Relaxed point defects in Sc7Ir8K15O30 (C2/m)

Each is one defect in a periodic cell, named by the atoms that it adds and removes. Nearby atoms may have rearranged, and its site needn't be the most stable one. Unless it was free, the lattice is the bulk crystal's, which may come from another functional.

One interstitial Sc atom (Ir24K45O90Sc22, charge +2, atomic moments summing to 1 μB), loosely relaxed in r2SCAN:
181
Lattice="0 -9.7464 0 11.6822 -4.8732 0.0257 -4.1775 0 20.9236" pbc="T T T"
O 6.761 -11.37 0.391
O 6.765 -8.122 0.395
O 6.762 -4.874 0.392
K 3.1 -8.12 0.683
K 3.101 -4.879 0.678
K 3.102 -1.619 0.677
O 10.674 -12.995 1.019
O 10.678 -9.738 1.003
O 10.679 -6.505 1.005
Ir 5.939 -9.747 1.405
Ir 5.939 -6.497 1.405
Ir 5.941 -3.249 1.403
O 1.215 -3.248 1.748
O 1.197 -9.738 1.782
O 1.196 -6.505 1.781
K 8.776 -11.366 2.062
K 8.794 -8.12 2.072
K 8.78 -4.879 2.064
O 5.126 -11.372 2.439
O 5.125 -8.122 2.442
O 5.126 -4.873 2.439
Sc 0.193 -8.121 2.675
Sc 0.191 -4.835 2.667
Sc 0.193 -1.66 2.669
O 7.009 -9.743 3.195
O 7.008 -6.501 3.197
O 7.019 -3.25 3.191
K 3.317 -9.747 3.503
K 3.316 -6.495 3.504
K 3.328 -3.249 3.48
O 10.806 -11.336 3.754
O 10.895 -8.122 3.786
O 10.812 -4.906 3.761
Ir 6.213 -11.381 4.223
Ir 6.21 -8.122 4.224
Ir 6.211 -4.864 4.224
O 1.387 -4.871 4.526
O 1.391 -1.625 4.529
O 1.351 -8.119 4.563
K 8.984 -12.996 4.914
K 8.96 -9.704 4.891
K 8.962 -6.537 4.891
O 5.417 -9.785 5.238
O 5.414 -6.462 5.239
O 5.388 -3.248 5.24
Sc 0.212 -9.942 5.377
Sc 0.201 -6.304 5.37
Sc 0.42 -3.251 5.517
O 7.253 -11.378 6.052
O 7.254 -8.122 6.058
O 7.252 -4.867 6.052
K 3.586 -11.419 6.281
K 4.117 -8.13 6.336
K 3.589 -4.82 6.276
O -0.608 -4.858 6.541
O -0.608 -1.637 6.542
O -0.41 -8.113 6.621
Sc 1.697 -8.104 6.596
Ir 6.415 -12.996 7.08
Ir 6.451 -9.759 7.095
Ir 6.449 -6.486 7.095
O 1.629 -3.246 7.304
O 1.779 -9.88 7.382
O 1.798 -6.341 7.386
K 9.213 -11.37 7.748
K 9.211 -4.874 7.747
K 9.223 -8.122 7.76
O 5.583 -11.37 8.095
O 5.582 -4.875 8.095
O 5.648 -8.123 8.157
Sc 0.654 -4.825 8.348
Sc 0.654 -1.673 8.347
Sc 0.39 -8.131 8.746
O 7.459 -12.995 8.897
O 7.485 -9.76 8.911
O 7.485 -6.484 8.91
K 3.744 -3.251 9.108
K 3.77 -9.764 9.172
K 3.773 -6.48 9.175
O -0.425 -6.394 9.346
O -0.344 -3.249 9.286
O -0.432 -9.859 9.351
Ir 6.618 -11.373 9.929
Ir 6.618 -4.871 9.929
Ir 6.659 -8.122 9.95
O 1.876 -8.123 10.143
O 1.829 -4.87 10.095
O 1.829 -1.628 10.094
K 9.555 -9.708 10.546
K 9.552 -6.539 10.547
K 9.493 -12.994 10.566
O 5.675 -12.995 10.879
O 5.707 -9.741 10.89
O 5.708 -6.503 10.891
Ir 0.883 -9.759 11.066
Ir 0.883 -6.487 11.066
Ir 0.887 -3.25 11.051
O 7.812 -11.369 11.689
O 7.827 -8.123 11.724
O 7.812 -4.874 11.688
K 3.793 -11.374 11.868
K 3.82 -8.121 11.893
K 3.795 -4.871 11.869
O 0.033 -8.123 12.067
O 0.041 -4.872 12.059
O 0.04 -1.627 12.059
Sc 6.832 -12.995 12.681
Sc 6.847 -9.747 12.69
Sc 6.848 -6.498 12.691
O 1.951 -9.743 12.842
O 1.951 -6.502 12.842
O 1.946 -3.25 12.844
K -1.737 -9.752 13.233
K -1.736 -6.493 13.235
K -1.73 -3.25 13.247
O 5.825 -11.372 13.656
O 5.83 -8.122 13.664
O 5.826 -4.872 13.656
Ir 1.111 -8.123 13.87
Ir 1.111 -4.873 13.869
Ir 1.111 -1.626 13.868
O 8.063 -12.995 14.39
O 8.068 -9.75 14.402
O 8.069 -6.494 14.401
K 3.948 -9.749 14.666
K 3.948 -6.496 14.664
K 3.946 -3.251 14.662
O 0.283 -9.747 14.884
O 0.283 -6.499 14.885
O 0.285 -3.249 14.885
Sc 7.061 -11.372 15.41
Sc 7.061 -8.122 15.412
Sc 7.06 -4.871 15.409
O 2.151 -11.371 15.681
O 2.152 -8.122 15.682
O 2.15 -4.874 15.681
K -1.519 -8.123 16.013
K -1.517 -4.875 16.02
K -1.517 -1.623 16.018
O 6.063 -12.995 16.408
O 6.064 -9.748 16.408
O 6.064 -6.496 16.408
Ir 1.323 -9.747 16.694
Ir 1.323 -6.498 16.694
Ir 1.323 -3.249 16.694
O -3.401 -9.745 17.133
O -3.401 -6.5 17.133
O -3.4 -3.249 17.133
K 4.172 -11.371 17.435
K 4.174 -8.122 17.436
K 4.173 -4.873 17.436
O 0.495 -11.371 17.708
O 0.496 -8.123 17.709
O 0.495 -4.874 17.709
Sc 7.281 -12.996 18.148
Sc 7.283 -9.749 18.143
Sc 7.282 -6.495 18.143
O 2.368 -9.747 18.502
O 2.369 -6.498 18.502
O 2.366 -3.249 18.502
K -1.297 -9.746 18.802
K -1.298 -6.501 18.803
K -1.298 -3.248 18.802
O 6.282 -11.372 19.175
O 6.282 -8.122 19.167
O 6.282 -4.872 19.175
Ir 1.537 -11.371 19.512
Ir 1.539 -8.122 19.512
Ir 1.537 -4.874 19.512
O -3.183 -8.122 19.911
O -3.181 -4.877 19.903
O -3.181 -1.62 19.903
K 4.385 -12.996 20.217
K 4.386 -9.746 20.216
K 4.386 -6.498 20.216
O 0.708 -9.745 20.53
O 0.709 -6.499 20.53
O 0.706 -3.249 20.529
Sc 7.495 -11.37 20.889
Sc 7.496 -8.121 20.87
Sc 7.497 -4.873 20.89

One interstitial Ir atom (Ir25K45O90Sc21, charge +1), loosely relaxed in r2SCAN:
181
Lattice="0 -9.7464 0 11.6822 -4.8732 0.0257 -4.1775 0 20.9236" pbc="T T T"
O 6.842 -11.381 0.393
O 6.829 -8.131 0.397
O 6.837 -4.891 0.399
K 3.147 -8.153 0.666
K 3.148 -4.871 0.666
K 3.148 -1.644 0.656
O 10.715 -13.037 0.966
O 10.712 -9.749 0.974
O 10.707 -6.519 1
Ir 6.014 -9.761 1.413
Ir 6.01 -6.509 1.419
Ir 6.027 -3.259 1.418
O 1.257 -9.812 1.685
O 1.286 -6.518 1.69
O 1.253 -3.239 1.697
K 8.85 -11.39 2.1
K 8.826 -8.126 2.107
K 8.829 -4.891 2.123
O 5.202 -11.39 2.417
O 5.183 -8.147 2.418
O 5.192 -4.87 2.421
Sc 0.252 -8.229 2.598
Sc 0.248 -4.829 2.611
Sc 0.237 -1.649 2.722
O 7.036 -9.756 3.233
O 7.038 -6.509 3.246
O 7.061 -3.258 3.25
K 3.404 -9.842 3.43
K 3.493 -6.512 3.375
K 3.39 -3.219 3.443
O -0.638 -6.549 3.597
O -0.746 -3.277 3.747
O -0.739 -0.019 3.747
Ir 6.206 -11.383 4.252
Ir 6.19 -8.131 4.252
Ir 6.2 -4.877 4.255
O 1.608 -8.334 4.363
O 1.579 -4.763 4.388
O 1.443 -1.666 4.551
K 8.99 -9.747 4.881
Sc 0.915 -6.558 4.897
K 9.108 -12.943 4.957
K 9.032 -6.513 4.963
O 5.355 -9.765 5.255
O 5.337 -6.5 5.259
O 5.352 -3.256 5.259
Sc 0.479 -9.787 5.511
Sc 0.42 -3.228 5.518
O 7.197 -11.373 6.095
O 7.185 -8.116 6.091
O 7.196 -4.87 6.092
K 3.538 -11.399 6.305
K 3.578 -8.193 6.297
K 3.523 -4.865 6.323
O -0.542 -1.562 6.538
O -0.541 -8.228 6.624
O -0.968 -4.366 6.733
Ir -0.357 -6.142 6.756
Ir 6.344 -9.74 7.109
Ir 6.333 -6.488 7.109
Ir 6.341 -3.253 7.109
O 1.578 -6.701 7.153
O 1.676 -9.787 7.362
O 1.596 -3.286 7.379
K 9.175 -4.851 7.766
K 9.036 -7.953 7.905
K 8.889 -11.393 8.013
O 5.496 -11.366 8.122
O 5.485 -8.113 8.121
O 5.471 -4.867 8.119
Sc 0.619 -1.577 8.295
Sc 0.636 -8.191 8.394
Sc 0.615 -4.671 8.622
O 7.339 -13.024 8.963
O 7.348 -9.711 8.956
O 7.334 -6.454 8.953
K 3.669 -6.502 9.12
K 3.692 -9.75 9.153
K 3.703 -3.217 9.154
O -0.385 -9.757 9.313
O -0.315 -6.478 9.401
O -0.41 -3.146 9.401
Ir 6.523 -11.361 9.965
Ir 6.518 -8.102 9.96
Ir 6.499 -4.864 9.967
O 1.823 -8.122 10.131
O 1.783 -1.618 10.111
O 1.885 -4.858 10.189
K 9.562 -12.997 10.549
K 9.532 -9.722 10.549
K 9.517 -6.445 10.549
O 5.603 -12.973 10.937
O 5.614 -9.736 10.924
O 5.587 -6.494 10.931
Ir 0.855 -9.744 11.072
Ir 0.898 -6.496 11.115
Ir 0.873 -3.226 11.103
O 7.789 -11.363 11.681
O 7.78 -8.11 11.68
O 7.768 -4.86 11.682
K 3.742 -11.359 11.89
K 3.751 -8.121 11.899
K 3.784 -4.872 11.935
O 0.025 -8.109 12.092
O 0.035 -4.87 12.104
O 0.007 -1.62 12.086
Sc 6.82 -12.986 12.681
Sc 6.818 -9.741 12.68
Sc 6.813 -6.496 12.675
O 1.917 -9.745 12.869
O 1.955 -6.499 12.917
O 1.94 -3.249 12.885
K -1.749 -9.739 13.245
K -1.742 -6.49 13.247
K -1.748 -3.247 13.243
O 5.818 -11.364 13.665
O 5.819 -8.123 13.666
O 5.825 -4.869 13.673
Ir 1.096 -8.123 13.9
Ir 1.104 -4.873 13.906
Ir 1.091 -1.623 13.893
O 8.069 -12.991 14.385
O 8.068 -9.746 14.383
O 8.066 -6.498 14.38
K 3.942 -9.747 14.666
K 3.955 -6.502 14.685
K 3.95 -3.248 14.676
O 0.266 -9.751 14.915
O 0.278 -6.497 14.922
O 0.273 -3.247 14.918
Sc 7.068 -11.371 15.405
Sc 7.069 -8.126 15.4
Sc 7.071 -4.875 15.4
O 2.151 -11.374 15.694
O 2.153 -8.129 15.7
O 2.161 -4.877 15.707
K -1.51 -8.124 16.031
K -1.508 -4.877 16.032
K -1.512 -1.63 16.031
O 6.078 -12.999 16.4
O 6.075 -9.751 16.399
O 6.078 -6.504 16.397
Ir 1.333 -9.753 16.715
Ir 1.338 -6.503 16.719
Ir 1.337 -3.254 16.717
O -3.378 -9.753 17.113
O -3.379 -6.504 17.117
O -3.379 -3.257 17.112
K 4.197 -11.378 17.435
K 4.196 -8.128 17.436
K 4.2 -4.881 17.438
O 0.516 -11.378 17.736
O 0.517 -8.129 17.736
O 0.52 -4.879 17.737
Sc 7.306 -13.006 18.141
Sc 7.305 -9.756 18.141
Sc 7.305 -6.509 18.128
O 2.406 -9.753 18.505
O 2.408 -6.507 18.51
O 2.41 -3.259 18.507
K -1.271 -9.755 18.812
K -1.269 -6.508 18.819
K -1.27 -3.261 18.813
O 6.308 -8.13 19.147
O 6.308 -4.893 19.145
O 6.315 -11.383 19.154
Ir 1.592 -11.38 19.523
Ir 1.587 -8.131 19.525
Ir 1.591 -4.883 19.527
O -3.147 -8.141 19.873
O -3.148 -4.884 19.875
O -3.149 -1.642 19.864
K 4.442 -13.011 20.22
K 4.44 -9.756 20.219
K 4.438 -6.51 20.224
O 0.773 -9.76 20.541
O 0.769 -6.507 20.547
O 0.781 -3.258 20.548
Sc -4.153 -3.246 20.845
Sc -4.154 -0.041 20.84
Sc -4.13 -6.516 20.852

O in place of one K atom (Ir24K44O91Sc21, charge -1), loosely relaxed in r2SCAN:
180
Lattice="0 -9.7464 0 11.6822 -4.8732 0.0257 -4.1775 0 20.9236" pbc="T T T"
Sc 0.033 -3.249 0.007
O 6.775 -11.32 0.428
O 6.756 -8.117 0.422
O 6.802 -4.845 0.414
K 3.103 -8.111 0.659
K 3.125 -4.865 0.697
K 3.142 -1.622 0.714
O 10.734 -13.014 1.013
O 10.733 -9.74 1.012
O 10.717 -6.51 1.025
Ir 5.892 -9.703 1.424
Ir 5.955 -6.471 1.429
Ir 5.996 -3.224 1.449
O 1.277 -9.76 1.73
O 1.273 -6.499 1.72
O 1.274 -3.252 1.736
K 8.899 -11.356 2.099
K 8.859 -4.915 2.141
K 8.864 -8.24 2.299
O 5.062 -8.062 2.416
O 5.151 -4.84 2.44
O 5.245 -11.366 2.575
Sc 0.277 -8.131 2.765
Sc 0.233 -4.887 2.787
Sc 0.269 -1.633 2.771
O 6.897 -9.597 3.14
O 7.101 -3.282 3.21
O 6.967 -6.486 3.258
K 3.327 -9.732 3.491
K 3.321 -6.469 3.509
K 3.322 -3.251 3.497
O -0.627 -6.545 3.73
O -0.681 -3.223 3.755
O -0.723 -0.027 3.762
Ir 6.105 -8.089 4.25
Ir 6.443 -11.288 4.287
Ir 6.183 -4.837 4.256
O 8.324 -10.877 4.41
O 1.487 -8.148 4.547
O 1.474 -4.864 4.541
O 1.487 -1.618 4.55
K 9.107 -13.115 4.944
K 9.005 -6.677 4.938
O 5.377 -9.8 5.228
O 5.427 -3.118 5.186
O 5.304 -6.445 5.288
Sc 0.465 -9.752 5.531
Sc 0.434 -6.485 5.514
Sc 0.428 -3.262 5.53
O 7.12 -8.133 6.067
O 7.171 -4.845 6.095
K 3.526 -11.362 6.323
O 7.094 -11.398 6.267
K 3.548 -8.123 6.302
K 3.549 -4.826 6.306
O -0.573 -1.623 6.547
O -0.532 -8.126 6.552
O -0.487 -4.862 6.552
Ir 6.307 -9.743 7.128
Ir 6.35 -6.491 7.105
Ir 6.294 -3.243 7.141
O 1.664 -9.75 7.319
O 1.689 -6.499 7.316
O 1.673 -3.227 7.325
K 9.263 -11.268 7.479
K 9.198 -8.212 7.594
K 9.205 -4.863 7.724
O 5.5 -8.089 8.137
O 5.46 -11.365 8.176
O 5.496 -4.906 8.156
Sc 0.645 -8.111 8.278
Sc 0.658 -4.869 8.278
Sc 0.628 -1.625 8.284
O 7.391 -12.988 8.899
O 7.394 -9.748 8.9
O 7.436 -6.505 8.903
K 3.675 -9.726 9.129
K 3.68 -6.498 9.133
K 3.678 -3.258 9.14
O -0.345 -9.738 9.276
O -0.344 -6.489 9.258
O -0.351 -3.251 9.265
Ir 6.574 -11.367 9.94
Ir 6.584 -8.117 9.93
Ir 6.59 -4.878 9.933
O 1.8 -8.116 10.083
O 1.806 -4.868 10.088
O 1.798 -1.618 10.078
K 9.568 -12.968 10.433
K 9.568 -9.752 10.436
K 9.58 -6.505 10.457
O 5.65 -13.001 10.903
O 5.644 -9.738 10.902
O 5.659 -6.495 10.9
Ir 0.867 -9.74 11.031
Ir 0.864 -6.491 11.028
Ir 0.865 -3.243 11.028
O 7.831 -11.366 11.676
O 7.832 -8.123 11.674
O 7.84 -4.866 11.677
K 3.762 -11.366 11.843
K 3.764 -8.115 11.85
K 3.767 -4.871 11.853
O 0.025 -8.116 12.056
O 0.026 -4.867 12.057
O 0.028 -1.619 12.058
Sc 6.848 -9.742 12.649
Sc 6.853 -12.992 12.65
Sc 6.855 -6.493 12.651
O 1.934 -9.739 12.843
O 1.931 -6.49 12.84
O 1.933 -3.243 12.84
K -1.728 -9.738 13.204
K -1.73 -6.491 13.205
K -1.729 -3.246 13.207
O 5.834 -11.366 13.643
O 5.836 -8.116 13.645
O 5.837 -4.871 13.643
Ir 1.101 -8.114 13.86
Ir 1.103 -4.866 13.862
Ir 1.103 -1.617 13.86
O 8.073 -12.99 14.391
O 8.074 -9.742 14.389
O 8.076 -6.494 14.389
K 3.954 -9.738 14.639
K 3.955 -6.49 14.642
K 3.956 -3.243 14.641
O 0.283 -9.739 14.893
O 0.282 -6.489 14.895
O 0.284 -3.241 14.896
Sc 7.068 -11.365 15.403
Sc 7.069 -8.119 15.404
Sc 7.068 -4.87 15.404
O 2.162 -11.361 15.679
O 2.16 -8.112 15.678
O 2.164 -4.863 15.679
K -1.516 -8.116 16.015
K -1.513 -4.866 16.022
K -1.514 -1.619 16.017
O 6.064 -12.99 16.398
O 6.068 -9.741 16.399
O 6.068 -6.495 16.399
Ir 1.338 -9.737 16.698
Ir 1.34 -6.484 16.699
Ir 1.343 -3.24 16.701
O -3.392 -9.743 17.123
O -3.389 -6.495 17.125
O -3.385 -3.244 17.126
K 4.193 -11.357 17.447
K 4.193 -8.111 17.447
K 4.196 -4.868 17.451
O 0.518 -11.364 17.719
O 0.515 -8.11 17.714
O 0.518 -4.861 17.724
Sc 7.29 -12.993 18.172
Sc 7.296 -9.742 18.176
Sc 7.294 -6.497 18.176
O 2.395 -9.73 18.507
O 2.398 -6.481 18.512
O 2.406 -3.235 18.511
K -1.298 -9.744 18.799
K -1.286 -6.491 18.816
K -1.283 -3.24 18.826
O 6.295 -11.365 19.171
O 6.298 -8.119 19.171
O 6.291 -4.875 19.175
Ir 1.568 -11.353 19.525
Ir 1.559 -8.108 19.52
Ir 1.574 -4.852 19.529
O -3.16 -8.123 19.878
O -3.15 -4.874 19.885
O -3.149 -1.624 19.889
K 4.427 -12.969 20.274
K 4.424 -9.725 20.28
K 4.424 -6.511 20.292
O 0.702 -9.737 20.494
O 0.743 -6.476 20.535
O 0.748 -3.228 20.555
Sc -4.147 -9.752 20.921
Sc -4.14 -6.498 20.92

O in place of one K atom (Ir24K44O91Sc21, charge -3), loosely relaxed in r2SCAN:
180
Lattice="0 -9.7464 0 11.6822 -4.8732 0.0257 -4.1775 0 20.9236" pbc="T T T"
Sc 0.026 -9.75 0.012
Sc 0.029 -6.503 0.012
Sc 0.03 -3.25 0.012
O 6.821 -11.369 0.397
O 6.822 -8.126 0.397
O 6.831 -4.875 0.4
K 3.128 -8.124 0.704
K 3.131 -4.875 0.711
K 3.128 -1.629 0.702
O 10.698 -12.996 1.075
O 10.699 -9.75 1.072
O 10.699 -6.503 1.074
Ir 5.981 -9.747 1.408
Ir 5.987 -6.499 1.408
Ir 5.986 -3.25 1.408
O 1.249 -9.749 1.814
O 1.249 -6.501 1.816
O 1.249 -3.251 1.816
K 8.825 -11.372 2.11
K 8.827 -8.125 2.11
K 8.828 -4.875 2.108
O 5.138 -11.374 2.419
O 5.138 -8.122 2.419
O 5.141 -4.875 2.417
Sc 0.23 -8.124 2.792
Sc 0.228 -4.877 2.792
Sc 0.231 -1.627 2.792
O 7.02 -9.748 3.226
O 7.02 -6.499 3.227
O 7.02 -3.251 3.227
K 3.326 -9.748 3.511
K 3.325 -6.499 3.512
K 3.326 -3.253 3.514
O 10.899 -11.372 3.83
O 10.899 -8.127 3.83
O 10.898 -4.876 3.83
Ir 6.174 -11.373 4.237
Ir 6.174 -8.123 4.237
Ir 6.172 -4.875 4.237
O 1.447 -8.125 4.565
O 1.448 -4.876 4.566
O 1.447 -1.626 4.565
K 9.016 -12.997 4.935
K 9.017 -9.748 4.939
K 9.016 -6.5 4.934
O 5.332 -9.748 5.241
O 5.327 -6.501 5.24
O 5.327 -3.25 5.241
Sc 0.433 -9.748 5.562
Sc 0.435 -6.497 5.573
Sc 0.435 -3.256 5.57
O 7.205 -11.377 6.051
O 7.204 -8.119 6.051
O 7.196 -4.875 6.05
K 3.535 -11.37 6.327
K 3.536 -8.126 6.33
K 3.536 -4.877 6.339
O -0.585 -8.119 6.545
O -0.587 -1.632 6.543
O -0.579 -4.876 6.558
Ir 6.366 -9.749 7.083
Ir 6.36 -6.501 7.084
Ir 6.36 -3.25 7.084
O 1.651 -9.749 7.314
O 1.653 -6.502 7.322
O 1.653 -3.249 7.32
K 9.181 -4.875 7.721
K 9.192 -11.366 7.752
K 9.192 -8.132 7.751
O 5.516 -11.367 8.083
O 5.517 -8.13 8.084
O 5.514 -4.875 8.1
Sc 0.618 -8.128 8.319
Sc 0.627 -4.874 8.344
Sc 0.615 -1.625 8.313
O 7.422 -13.003 8.87
O 7.421 -9.749 8.875
O 7.423 -6.493 8.869
O -0.404 -9.748 9.196
K 3.718 -9.745 9.177
K 3.718 -6.519 9.182
K 3.718 -3.235 9.175
O -0.379 -6.49 9.254
O -0.381 -3.262 9.254
Ir 6.591 -11.374 9.933
Ir 6.593 -8.123 9.933
Ir 6.599 -4.876 9.921
O 1.771 -8.134 10.072
O 1.83 -4.874 10.085
O 1.765 -1.614 10.066
K 9.545 -12.986 10.457
K 9.545 -6.51 10.458
K 9.44 -9.75 10.557
O 5.682 -13.008 10.9
O 5.699 -9.748 10.861
O 5.682 -6.49 10.899
Ir 0.781 -9.746 11.014
Ir 0.841 -6.496 11.024
Ir 0.839 -3.253 11.022
O 7.778 -11.423 11.642
O 7.783 -8.072 11.642
O 7.873 -4.879 11.617
K 3.696 -11.359 11.885
K 3.708 -8.148 11.923
K 3.804 -4.876 11.941
O -0.047 -8.097 12.017
O -0.007 -4.874 12.031
O -0.047 -1.651 12.015
Sc 6.924 -13.019 12.676
Sc 6.918 -6.489 12.678
O 1.769 -9.747 12.796
O 1.878 -6.502 12.828
O 1.877 -3.245 12.826
Sc 6.257 -9.76 12.966
K -1.731 -9.751 13.192
K -1.824 -6.456 13.215
K -1.824 -3.295 13.215
O 4.467 -9.782 13.558
O 5.872 -4.876 13.692
O 6.073 -11.673 13.822
Ir 1.028 -8.13 13.837
O 6.043 -7.836 13.815
Ir 1.066 -4.873 13.845
Ir 1.027 -1.618 13.837
O 8.21 -13.078 14.463
O 8.056 -9.745 14.509
O 8.194 -6.433 14.458
K 3.95 -6.702 14.589
K 3.953 -2.993 14.571
O 0.221 -9.746 14.886
O 0.248 -6.482 14.893
O 0.246 -3.266 14.893
Sc 7.14 -8.11 15.448
Sc 7.101 -4.874 15.404
Sc 7.155 -11.391 15.452
O 2.068 -11.353 15.641
O 2.074 -8.14 15.638
O 2.154 -4.871 15.634
K -1.486 -8.13 16.049
K -1.5 -4.873 16.047
K -1.491 -1.618 16.044
O 6.128 -13.007 16.5
O 6.21 -9.753 16.531
O 6.12 -6.488 16.499
Ir 1.298 -9.746 16.668
Ir 1.334 -6.5 16.67
Ir 1.33 -3.246 16.671
K 4.198 -11.278 17.192
O -3.352 -9.751 17.222
K 4.197 -8.223 17.188
O -3.304 -6.528 17.248
O -3.308 -3.224 17.245
K 4.207 -4.869 17.336
O 0.514 -11.384 17.729
O 0.517 -8.108 17.729
O 0.54 -4.875 17.726
Sc 7.322 -13.004 18.191
Sc 7.345 -9.748 18.201
Sc 7.32 -6.497 18.187
O 2.4 -9.747 18.468
O 2.429 -6.511 18.472
O 2.426 -3.238 18.473
K -1.271 -9.747 18.826
K -1.255 -6.497 18.848
K -1.256 -3.253 18.845
O 6.329 -11.369 19.241
O 6.329 -8.13 19.241
O 6.317 -4.876 19.248
Ir 1.591 -11.371 19.497
Ir 1.593 -8.122 19.497
Ir 1.609 -4.875 19.496
O -3.13 -8.13 19.99
O -3.116 -4.876 20.002
O -3.131 -1.623 19.989
K 4.442 -12.982 20.179
K 4.44 -9.749 20.172
K 4.443 -6.515 20.178
O 0.759 -9.747 20.528
O 0.773 -6.494 20.527
O 0.773 -3.256 20.526

O in place of one K atom (Ir24K44O91Sc21, charge -2, atomic moments summing to 0.9 μB), loosely relaxed in r2SCAN:
180
Lattice="0 -9.7464 0 11.6822 -4.8732 0.0257 -4.1775 0 20.9236" pbc="T T T"
Sc 0.012 -9.746 0.007
Sc 0.014 -6.498 0.007
Sc 0.015 -3.246 0.007
O 6.803 -11.367 0.398
O 6.803 -8.126 0.399
O 6.81 -4.873 0.4
K 3.112 -8.12 0.703
K 3.117 -4.873 0.71
K 3.113 -1.627 0.702
O 10.69 -12.994 1.059
O 10.69 -9.746 1.057
O 10.691 -6.498 1.059
Ir 5.966 -9.746 1.413
Ir 5.972 -6.499 1.413
Ir 5.971 -3.247 1.412
O 1.235 -9.746 1.798
O 1.234 -6.499 1.801
O 1.235 -3.248 1.801
K 8.815 -11.37 2.113
K 8.816 -8.123 2.112
K 8.816 -4.872 2.111
O 5.129 -11.372 2.427
O 5.13 -8.121 2.427
O 5.135 -4.873 2.425
Sc 0.223 -8.122 2.789
Sc 0.222 -4.874 2.79
Sc 0.225 -1.624 2.79
O 7.012 -9.747 3.225
O 7.013 -6.498 3.227
O 7.012 -3.25 3.227
K 3.322 -9.745 3.512
K 3.323 -6.497 3.514
K 3.323 -3.25 3.515
O 10.898 -11.371 3.827
O 10.898 -8.123 3.827
O 10.897 -4.873 3.828
Ir 6.174 -11.372 4.241
Ir 6.174 -8.122 4.241
Ir 6.173 -4.874 4.242
O 1.444 -8.123 4.562
O 1.444 -4.873 4.562
O 1.443 -1.624 4.562
K 9.019 -12.997 4.935
K 9.018 -9.747 4.935
K 9.018 -6.498 4.935
O 5.338 -9.747 5.252
O 5.335 -6.499 5.251
O 5.335 -3.25 5.251
Sc 0.436 -9.746 5.564
Sc 0.438 -6.497 5.568
Sc 0.438 -3.252 5.566
O 7.211 -11.375 6.054
O 7.21 -8.121 6.054
O 7.206 -4.875 6.055
K 3.543 -11.37 6.327
K 3.545 -8.124 6.329
K 3.544 -4.876 6.336
O -0.573 -8.12 6.56
O -0.573 -4.875 6.563
O -0.576 -1.628 6.557
Ir 6.378 -9.749 7.085
Ir 6.374 -6.501 7.086
Ir 6.373 -3.249 7.086
O 1.661 -9.748 7.322
O 1.662 -6.501 7.323
O 1.661 -3.248 7.321
K 9.211 -11.368 7.746
K 9.209 -8.131 7.745
K 9.205 -4.874 7.731
O 5.536 -11.37 8.094
O 5.537 -8.127 8.094
O 5.532 -4.876 8.104
Sc 0.642 -8.125 8.327
Sc 0.644 -4.874 8.331
Sc 0.636 -1.625 8.32
O 7.438 -13 8.88
O 7.434 -9.75 8.887
O 7.439 -6.498 8.88
O -0.374 -9.748 9.235
K 3.722 -9.746 9.167
K 3.724 -6.522 9.175
K 3.722 -3.237 9.164
O -0.356 -6.493 9.267
O -0.359 -3.259 9.265
Ir 6.599 -11.375 9.929
Ir 6.6 -8.124 9.929
Ir 6.607 -4.878 9.916
O 1.816 -8.132 10.096
O 1.834 -4.875 10.086
O 1.803 -1.621 10.085
K 9.567 -12.976 10.47
K 9.503 -9.75 10.529
K 9.562 -6.524 10.471
O 5.682 -13.005 10.89
O 5.69 -9.748 10.87
O 5.682 -6.497 10.893
Ir 0.829 -9.749 11.029
Ir 0.866 -6.498 11.033
Ir 0.861 -3.254 11.031
O 7.882 -4.879 11.623
O 7.785 -11.365 11.672
O 7.78 -8.136 11.676
K 3.797 -4.882 11.906
K 3.749 -11.34 11.954
K 3.772 -8.215 12.035
O -0.014 -8.108 12.029
O 0.01 -4.877 12.041
O -0.018 -1.644 12.026
Sc 6.912 -13.03 12.647
Sc 6.902 -6.485 12.66
O 1.827 -9.753 12.83
Sc 6.563 -9.755 12.837
O 1.91 -6.507 12.839
O 1.902 -3.247 12.837
K -1.724 -9.752 13.201
K -1.787 -6.476 13.219
K -1.788 -3.278 13.217
O 5.968 -11.643 13.714
O 5.946 -7.871 13.718
O 5.869 -4.874 13.664
O 4.751 -9.885 13.792
Ir 1.051 -8.129 13.85
Ir 1.079 -4.876 13.852
Ir 1.046 -1.624 13.851
O 8.153 -13.042 14.431
O 8.018 -9.747 14.43
O 8.145 -6.459 14.434
K 3.94 -6.587 14.642
K 3.936 -3.105 14.622
O 0.231 -9.747 14.888
O 0.253 -6.486 14.893
O 0.247 -3.267 14.893
Sc 7.073 -11.381 15.433
Sc 7.065 -8.106 15.425
Sc 7.089 -4.868 15.394
O 2.092 -8.138 15.65
O 2.08 -11.358 15.653
O 2.145 -4.87 15.657
K -1.508 -8.128 16.033
K -1.528 -4.874 16.026
K -1.511 -1.62 16.032
O 6.09 -12.998 16.456
O 6.185 -9.746 16.505
O 6.088 -6.489 16.455
Ir 1.297 -9.747 16.677
Ir 1.324 -6.501 16.681
Ir 1.317 -3.245 16.683
K 4.172 -11.274 17.223
O -3.378 -9.746 17.185
K 4.175 -8.213 17.233
O -3.349 -6.521 17.183
O -3.348 -3.224 17.188
K 4.194 -4.867 17.392
O 0.496 -11.38 17.727
O 0.502 -8.111 17.725
O 0.514 -4.876 17.724
Sc 7.299 -12.997 18.178
Sc 7.324 -9.742 18.187
Sc 7.301 -6.496 18.175
O 2.381 -9.747 18.48
O 2.407 -6.509 18.482
O 2.403 -3.236 18.481
K -1.288 -9.746 18.82
K -1.282 -6.499 18.833
K -1.281 -3.25 18.833
O 6.314 -11.368 19.214
O 6.313 -8.124 19.214
O 6.301 -4.872 19.219
Ir 1.569 -11.371 19.506
Ir 1.571 -8.122 19.507
Ir 1.584 -4.873 19.504
O -3.154 -8.125 19.955
O -3.138 -4.872 19.971
O -3.154 -1.62 19.955
K 4.424 -12.978 20.194
K 4.424 -9.747 20.185
K 4.425 -6.513 20.195
O 0.738 -9.746 20.533
O 0.751 -6.493 20.531
O 0.749 -3.254 20.531
